Relaxed structures: amorphous Hf45Zr29Al16Si10 oxide

A learned potential made each cell by melting and quenching, and DFT then relaxed it at 0 K.

A cell of the glass, with its volume free (Al6Hf15O65Si3Zr10), relaxed in r2SCAN+rVV10:
99
Lattice="10.7191 0 0 0 10.7191 0 0 0 10.7191" pbc="T T T"
Al 2.196 1.156 0.265
O 4.774 9.237 0.337
O 5.311 6.553 0.648
Hf 7.501 6.463 0.726
O 6.61 0.686 0.803
O 3.839 1.028 0.967
Hf 5.326 2.323 1.011
O 0.107 4.637 0.959
O 7.61 8.529 1.086
O 1.569 2.435 1.398
O 2.485 5.446 1.363
O 1.756 10.608 1.549
O 9.552 2.491 1.625
O 2.859 7.961 1.733
O 7.901 4.788 1.754
O 9.534 6.894 1.81
Zr 0.95 7.011 1.89
Hf 3.758 9.915 2.04
O 4.665 3.967 2.151
O 6.879 2.552 2.348
O 9.348 10.627 2.252
Hf 4.176 6.503 2.352
Hf 0.293 1.123 2.478
Zr 9.662 4.423 2.685
Zr 7.395 0.582 2.756
Zr 9.145 8.652 2.831
O 6.254 6.268 2.895
Hf 2.148 4.003 2.985
O 0.495 8.615 2.978
O 5.266 0.509 3.087
Hf 6.433 4.239 3.243
O 4.919 8.382 3.16
O 0.687 5.573 3.295
O 0.289 3.013 3.505
O 7.325 9.385 3.573
Al 6.603 7.755 3.82
O 3.318 5.422 3.901
O 2.81 2.432 4.13
O 3.291 10.122 4.222
O 8.27 4.192 4.302
O 8.385 7.254 4.283
O 0.769 0.619 4.395
O 8.091 1.132 4.54
Zr 4.37 1.432 4.699
O 2.761 7.72 4.656
O 5.836 2.985 4.829
Hf 1.353 9.306 4.814
Al 4.275 8.583 4.914
O 9.893 9.388 5.057
Al 2.007 6.097 5.183
O 5.696 7.332 5.258
O 1.468 4.376 5.358
Hf 0.865 2.501 5.492
O 0.568 7.242 5.514
Hf 7.743 2.824 5.741
Zr 9.396 7.551 6.015
O 9.685 2.277 6.111
Hf 8.907 0.074 6.215
O 4.008 1.061 6.579
O 4.854 9.146 6.566
O 1.963 9.461 6.695
O 7.999 8.995 6.755
O 7.315 1.119 6.937
O 2.548 6.351 6.936
O 8.071 6.363 7.091
Hf 6.392 7.687 7.105
O 1.474 2.077 7.295
O 7.291 3.618 7.525
Al 1.859 7.921 7.552
O 10.137 0.001 7.784
Al 3.691 5.328 7.831
O 3.551 3.607 7.873
O 5.109 6.342 7.937
Zr 3.949 10.374 7.945
O 0.119 7.648 8.052
Si 2.501 2.513 8.42
Zr 8.433 4.972 8.661
Hf 6.997 1.897 8.808
O 3.035 8.558 8.803
O 5.655 0.196 8.893
O 6.249 8.241 9.085
O 2.877 1.1 9.234
O 10.451 4.708 9.167
Si 9.89 10.696 9.368
O 3.176 5.839 9.465
O 8.286 0.27 9.56
O 8.59 2.932 9.591
Si 10.284 7.717 9.586
O 1.717 3.203 9.719
O 8.912 6.908 9.802
Zr 4.484 7.444 9.778
O 5.624 2.809 9.903
O 7.063 5.283 9.931
O 10.143 9.251 10.065
O 0.171 0.999 10.217
Hf 1.491 5.161 10.219
Zr 6.686 9.76 10.408
Hf 10.298 2.955 10.54
O 0.787 7.099 10.496

A cell of the glass, with its volume free (Al6Hf16O67Si3Zr10), relaxed in r2SCAN+rVV10:
102
Lattice="10.7342 0 0 0 10.7342 0 0 0 10.7342" pbc="T T T"
O 3.241 8.947 0.157
O 0.909 2.39 0.448
O 3.937 1.704 0.543
O 0.649 10.135 0.457
Hf 4.427 10.552 0.45
O 8.625 0.021 0.578
O 3.492 4.099 0.736
Hf 9.004 6.392 0.676
O 6.302 2.613 0.828
O 8.853 2.588 0.849
O 7.358 5.184 0.921
O 2.654 6.52 0.938
O 5.177 6.91 0.929
O 10.646 7.458 1.002
O 10.314 5.031 1.401
O 6.36 10.415 1.354
Al 0.334 8.972 1.739
Zr 7.499 1.249 2.024
Zr 4.585 3.023 2.125
Al 6.397 6.241 2.098
Hf 10.409 3.178 2.179
Zr 1.211 6.003 2.195
Hf 3.766 7.799 2.205
O 4.077 9.832 2.309
O 10.452 1.172 2.482
O 8.077 6.925 2.472
O 1.704 8.184 2.589
O 1.452 3.977 2.835
O 5.519 4.85 2.786
O 3.034 1.698 2.957
O 9.965 9.197 3.063
O 5.987 2.058 3.359
O 5.501 7.307 3.444
O 2.959 6.309 3.645
O 8.237 0.652 3.855
O 9.57 3.737 3.86
O 0.199 6.458 4.045
Zr 3.384 10.721 3.977
Zr 10.339 0.204 4.215
O 3.99 3.609 4.228
Zr 8.985 7.632 4.19
O 1.494 10.062 4.285
Hf 2.078 2.938 4.458
O 3.591 8.644 4.544
Hf 4.688 5.539 4.56
O 7.532 8.952 4.577
Hf 1.59 7.958 4.72
O 5.292 0.031 4.81
O 0.531 1.83 5.176
Hf 5.557 8.672 5.207
Zr 5.297 2.282 5.311
O 8.66 6.134 5.447
Al 7.657 10.664 5.376
Hf 10.061 4.779 5.462
O 3.265 1.514 5.557
O 10.508 8.526 5.621
O 6.062 4.151 5.725
O 1.438 4.4 5.669
O 5.472 6.855 6.012
O 9.331 0.058 6.217
O 7.126 1.616 6.242
O 9.284 3.002 6.531
O 3.913 4.997 6.508
O 2.046 7.096 6.529
O 6.66 9.758 6.625
O 1.216 10.675 6.878
O 3.824 9.425 7.238
Hf 0.072 1.665 7.251
Si 7.885 2.692 7.277
Hf 3.06 0.575 7.45
O 10.68 5.044 7.519
Hf 2.215 5.106 7.532
Hf 5.787 5.404 7.484
Hf 10.42 9.315 7.495
O 4.906 1.463 7.556
Al 2.846 8.069 7.777
O 1.86 2.342 7.919
O 7.311 4.05 7.932
Hf 6.445 0.27 8.092
O 6.887 7.022 8.157
O 9.507 7.716 8.315
O 3.482 6.682 8.639
O 1.417 8.73 8.642
O 10.347 0.278 8.75
O 7.741 1.764 8.663
Si 7.991 7.96 8.8
O 7.951 9.63 8.825
O 3.501 4.151 8.899
O 10.144 2.818 8.989
Si 10.447 4.44 9.02
O 2.773 0.41 9.51
O 1.219 4.69 9.585
O 5.774 4.99 9.591
O 5.764 10.141 9.743
O 9.133 5.081 9.771
Al 1.888 9.663 10.045
Zr 2.571 2.766 10.072
Zr 7.312 3.805 10.237
Hf 4.001 5.72 10.359
O 7.848 7.931 10.503
Zr 10.157 1.127 10.579
Al 7.354 9.708 10.678

A cell of the glass, with its volume free (Al4Hf15O64Si4Zr10), relaxed in r2SCAN+rVV10:
97
Lattice="10.5174 0 0 0 10.5174 0 0 0 10.5174" pbc="T T T"
O 10.398 8.921 0.228
Zr 4.252 9.478 0.164
O 3.035 1.002 0.268
O 1.437 5.938 0.326
O 8.228 4.593 0.382
O 4.064 7.403 0.412
O 8.082 10.259 0.468
O 4.039 4.555 0.638
O 2.263 9.127 0.651
O 0.303 1.162 1.039
O 5.388 2.232 1.062
Hf 7.177 1.306 1.594
Zr 1.604 7.374 1.586
Zr 4.97 6.134 1.662
Zr 8.723 8.588 1.686
O 6.178 4.551 1.931
Al 7.891 4.385 2.049
O 4.528 10.226 2.071
Hf 3.838 1.678 2.212
O 10.274 7.184 2.45
O 7.144 7.282 2.39
Si 0.271 0.657 2.587
O 8.129 2.684 2.59
O 2.993 6.172 2.637
O 10.047 9.759 2.692
O 7.355 10.112 2.807
O 1.931 0.459 2.986
O 8.719 5.032 3.344
O 5.031 7.566 3.435
O 5.391 1.502 3.524
O 2.172 8.468 3.607
O 10.261 1.651 3.681
O 0.516 4.449 3.72
Zr 5.677 9.913 3.775
O 3.151 2.711 3.928
Si 6.728 7.178 4.024
Hf 9.976 6.297 4.308
Si 2.193 9.942 4.259
Hf 9.397 3.285 4.36
Hf 3.335 6.937 4.476
O 8.335 7.533 4.558
O 6.446 5.762 4.742
O 3.73 10.208 4.817
Hf 1.902 4.047 5.037
O 1.373 6.357 5.104
O 6.287 8.433 5.205
O 3.63 5.176 5.353
Hf 4.453 1.945 5.456
O 1.253 10.279 5.512
O 6.003 0.412 5.642
O 7.948 2.681 5.666
O 9.136 5.02 5.749
O 0.407 2.912 5.888
O 8.666 10.244 6.033
Al 7.531 1.081 6.229
O 5.466 3.43 6.18
O 3.127 7.934 6.317
O 10.224 7.977 6.29
Zr 7.135 4.741 6.376
Hf 8.068 8.235 6.499
O 2.93 2.853 6.635
Hf 4.551 9.423 6.808
Zr 10.473 10.245 7.015
O 1.636 4.962 7.126
Hf 1.329 7.008 7.112
O 4.134 0.782 7.209
Hf 3.911 4.597 7.344
O 5.481 5.876 7.333
O 7.911 6.52 7.542
O 6.333 8.856 7.671
Hf 0.889 2.956 7.855
O 7.357 1.221 7.953
O 9.874 1.404 8.104
O 7.423 4.008 8.419
O 8.879 9.123 8.384
O 1.756 1.063 8.462
O 0.805 9.034 8.493
O 3.894 8.889 8.629
Al 8.466 2.489 8.734
O 10.467 6.735 8.67
O 4.869 3.357 8.794
O 9.868 3.796 8.815
O 3.357 6.029 8.755
Hf 3.699 1.741 8.946
Zr 5.203 7.142 8.952
O 2.363 3.485 9.235
Zr 8.745 5.529 9.235
Hf 7.085 10.15 9.247
Si 9.922 8.175 9.344
O 5.265 0.482 9.611
Al 2.696 5.005 10.11
Zr 1.183 0.014 10.199
O 6.104 5.865 10.16
O 6.096 8.642 10.235
O 7.59 2.177 10.308
Hf 6.114 3.828 10.343
O 8.714 7.375 10.281

A cell of the glass, with its volume free (Al6Hf15O65Si3Zr10), relaxed in r2SCAN+rVV10:
99
Lattice="10.6121 0 0 0 10.6121 0 0 0 10.6121" pbc="T T T"
Al 9.281 10.09 0.064
O 2.639 4.997 0.163
O 9.228 8.336 0.332
Zr 7.265 1.544 0.499
O 10.204 5.434 0.865
O 1.135 9.695 0.921
Al 10.519 7.192 0.97
O 0.407 2.645 1.05
O 6.808 7.808 1.199
O 5.024 5.335 1.256
O 8.933 0.524 1.411
O 8.414 3.003 1.355
Hf 5.159 8.966 1.436
O 5.813 2.729 1.512
O 2.854 2.479 1.631
O 6.146 0.179 1.823
O 1.529 7.188 1.881
O 3.618 10.298 1.902
Al 9.745 1.943 2.184
Zr 3.077 5.71 2.245
O 3.872 7.699 2.345
Hf 4.402 1.504 2.429
O 8.026 5.349 2.645
Zr 2.122 8.989 2.622
Hf 6.233 4.385 2.723
O 9.726 7.215 2.678
O 1.444 4.663 2.808
Hf 7.737 7.435 3.048
Hf 10.088 5.234 3.137
O 0.317 0.981 3.251
Zr 1.54 2.635 3.373
O 9.968 3.244 3.473
O 4.232 4.122 3.532
O 5.908 8.722 3.509
O 8.442 9.376 3.501
O 5.938 6.224 3.701
Zr 6.814 10.466 3.989
O 3.167 1.508 4.111
O 5.66 1.562 4.055
O 0.84 9.133 4.214
O 3.056 6.334 4.376
O 8.372 1.184 4.543
O 3.336 9.186 4.491
O 6.994 3.957 4.729
Zr 4.585 7.571 4.715
Hf 9.88 10.323 4.719
O 7.87 6.969 5.072
O 1.76 3.575 5.224
O 10.261 5.572 5.218
Al 6.774 5.617 5.41
Zr 3.6 4.588 5.527
Hf 4.505 1.23 5.756
Hf 8.004 2.574 5.89
Hf 1.931 9.415 5.944
O 5.978 10.312 5.875
O 5.122 5.98 6.043
O 9.133 9.048 6.038
O 0.42 0.244 6.339
O 2.868 0.405 6.614
Hf 0.524 4.435 6.628
Zr 9.358 7.207 6.578
O 9.795 2.945 6.738
O 4.122 2.986 6.676
O 6.327 2.042 6.826
O 0.899 7.957 6.815
O 7.677 5.269 6.955
O 2.405 5.244 7.123
O 3.677 8.32 7.09
O 8.495 0.856 7.286
Hf 6.746 0.168 7.933
O 0.038 5.898 7.896
O 4.677 0.749 8.146
O 6.121 8.68 8.092
Zr 10.328 1.411 8.181
Zr 1.794 6.872 8.199
Al 5.158 2.586 8.277
Al 2.993 0.378 8.36
O 5.749 4.261 8.422
O 8.575 7.449 8.373
Si 7.111 5.159 8.467
Si 4.588 8.196 8.51
O 0.514 3.479 9.006
O 3.853 6.759 8.979
O 2.409 9.425 8.972
O 1.827 1.377 9.13
O 6.456 1.777 9.334
O 10.484 10.112 9.344
O 8.21 4.46 9.36
O 6.385 6.291 9.436
O 3.936 3.13 9.545
O 9.163 1.792 9.738
Hf 7.441 8.028 9.811
O 7.641 10.12 9.827
Hf 4.542 5.09 9.958
O 0.918 7.633 9.969
Si 1.137 9.27 9.978
O 4.789 8.805 10.082
Hf 2.07 2.991 10.4
Hf 9.657 3.797 10.454

A cell of the glass, with its volume free (Al6Hf15O65Si4Zr9), relaxed in r2SCAN+rVV10:
99
Lattice="10.5886 0 0 0 10.5886 0 0 0 10.5886" pbc="T T T"
Hf 5.43 0.839 0.341
O 6.697 4.147 0.281
O 2.586 5.295 0.266
Hf 0.524 6.045 0.361
O 10.222 0.504 0.727
O 6.083 9.315 0.876
O 9.214 2.594 0.99
Al 3.03 8.798 0.99
O 9.119 5.252 1.273
Hf 6.233 5.7 1.415
O 1.624 7.544 1.398
Zr 0.094 9.184 1.41
Al 8.718 0.964 1.731
O 6.933 1.329 1.716
O 1.927 2.493 1.71
O 8.523 9.703 1.754
O 2.111 10.107 1.945
O 4.436 0.806 2.065
Si 7.114 9.003 2.088
O 1.059 5.206 2.231
O 4.447 5.265 2.193
Zr 0 3.484 2.454
O 7.09 7.42 2.522
O 3.884 8.113 2.503
Hf 2.717 6.274 2.791
O 9.924 7.493 2.751
Zr 2.674 1.093 3.032
O 6.825 4.982 3.237
O 9.215 1.596 3.32
Hf 8.677 6.02 3.329
O 6.477 9.785 3.394
O 0.004 9.9 3.391
Hf 5.868 1.251 3.559
O 4.402 2.675 3.609
O 9.708 4.473 3.895
O 0.959 2.49 4.056
Hf 4.921 4.492 4.191
Hf 4.889 8.639 4.196
O 2.801 4.679 4.343
O 1.751 7.195 4.308
O 4.401 0.17 4.531
O 4.514 6.575 4.573
Zr 10.571 8.261 4.574
O 1.748 0.299 4.801
Hf 10.261 0.816 4.792
O 6.675 2.41 5.016
O 9.091 6.906 5.193
O 6.343 8.056 5.497
Zr 1.637 3.619 5.638
O 9.411 9.644 5.609
O 3.535 8.801 5.684
Al 2.462 7.429 5.901
O 5.18 4.528 6.246
Zr 3.076 0.169 6.263
O 8.367 4.083 6.31
O 8.746 1.557 6.445
O 3.153 2.471 6.357
Si 7.544 2.711 6.359
O 1.012 8.219 6.479
O 0.576 4.973 6.576
O 0.532 1.785 6.658
Zr 5.412 6.575 6.672
Hf 7.949 8.585 6.668
O 6.96 10.349 6.671
Hf 9.313 5.659 6.945
O 3.258 6.473 7.069
O 7.381 6.48 7.112
O 4.669 0.916 7.44
Si 9.88 1.369 7.66
O 6.658 2.73 7.727
Zr 4.638 3.011 7.697
O 9.524 7.618 7.818
Si 5.849 10.425 7.799
O 5.059 8.981 7.886
O 2.217 10.049 7.945
O 10.042 10.455 8.223
Hf 0.551 8.699 8.425
O 3.236 4.168 8.639
O 5.226 6.423 8.713
O 7.505 8.555 8.707
O 9.52 2.344 8.946
O 9.116 5.511 9.093
Hf 3.226 6.189 9.093
O 1.305 6.844 9.143
O 6.353 0.189 9.29
Al 8.495 7.261 9.44
Al 2.401 0.058 9.585
O 1.653 1.646 9.699
Hf 5.695 8.283 9.698
O 4.434 2.351 9.984
O 1.39 9.366 10.239
Hf 8.543 4.014 10.3
Al 0.012 1.972 10.368
O 3.861 10.155 10.418
Zr 2.666 3.306 10.533
O 0.447 3.846 10.547
O 7.052 6.907 10.543
O 3.89 7.611 10.469
O 9.872 7.783 10.498

A cell of the glass, with its volume free (Al4Hf16O66Si4Zr10), relaxed in r2SCAN+rVV10:
100
Lattice="10.8954 0 0 0 10.8954 0 0 0 10.8954" pbc="T T T"
O 1.44 8.72 0.214
O 6.514 2.125 0.349
O 10.249 6.952 0.365
O 5.295 10.456 0.351
O 2.589 0.175 0.655
O 8.474 4.265 0.688
Si 5.994 5.776 0.816
O 4.481 6.433 0.923
O 8.249 0.253 1.034
Zr 1.035 1.737 1.073
O 7.036 6.966 1.218
Al 9.578 10.076 1.289
Si 7.177 1.326 1.549
O 2.287 3.091 1.699
O 0.241 10.713 1.669
O 3.275 8.805 1.818
O 10.782 4.967 1.926
O 1.981 6.484 1.88
O 6.157 4.688 2.009
Al 1.688 9.732 1.992
Hf 4.463 10.429 2.101
Hf 10.685 7.073 2.321
O 9.189 8.68 2.265
O 6.075 0.689 2.632
O 10.705 2.147 2.568
O 7.778 2.368 2.647
Zr 8.085 4.36 2.674
O 5.567 8.867 2.826
Hf 1.709 4.518 2.924
Hf 4.064 7.24 2.886
Hf 7.42 7.94 2.942
O 2.747 0.127 3.207
O 0.955 8.559 3.165
O 8.859 6.369 3.419
O 3.449 5.35 3.602
O 5.853 6.594 3.898
O 4.402 2.792 3.978
O 0.62 6.021 4.117
O 9.535 4.046 4.249
Zr 6.292 1.895 4.355
Hf 10.414 2.244 4.476
O 1.496 3.149 4.461
O 6.772 3.877 4.487
O 3.48 7.9 4.645
O 8.495 1.127 4.713
Zr 2.826 1.488 4.755
Hf 4.943 4.635 4.752
Al 9.892 5.724 4.855
O 7.495 8.783 4.867
Hf 1.457 7.766 5.022
O 0.715 0.774 5.313
O 4.777 0.771 5.322
O 10.246 7.726 5.411
Zr 5.836 7.72 5.709
Si 8.302 1.217 6.322
O 1.904 9.286 6.264
O 5.072 5.955 6.36
O 6.786 1.759 6.502
O 4.392 3.57 6.519
O 9.829 5.308 6.523
Hf 8.891 8.604 6.504
O 7.546 7.032 6.605
O 9.548 2.206 6.683
O 2.03 6.663 6.667
O 2.753 1.226 6.845
O 8.405 10.627 7.016
O 4.897 8.688 7.13
Hf 1.049 0.001 7.202
Zr 4.755 1.567 7.332
Zr 3.057 8.334 7.694
O 10.523 9.347 7.753
O 1.019 3.604 7.929
O 7.043 4.626 7.935
Hf 8.65 5.815 7.926
Hf 5.072 4.774 8.067
Hf 1.548 5.463 8.257
O 8.845 7.813 8.493
Hf 10.32 2.641 8.562
O 2.216 10.065 8.641
O 4.835 0.15 8.684
O 10.82 0.751 8.725
O 5.34 2.903 8.841
O 3.543 5.867 8.868
O 10.566 6.046 8.933
O 8.334 1.675 9.15
O 1.699 7.506 9.064
Zr 8.655 10.614 9.137
O 9.101 4.17 9.218
O 6.914 9.652 9.379
Hf 10.664 8.079 9.502
Si 5.364 9.938 9.724
O 4.068 8.802 9.791
Zr 7.204 3.361 9.86
O 6.1 5.163 10.212
Al 2.6 9.839 10.307
O 1.542 5.225 10.401
O 9.746 9.607 10.49
O 0.054 2.849 10.585
Hf 10.357 4.882 10.833
Zr 2.66 6.819 10.877
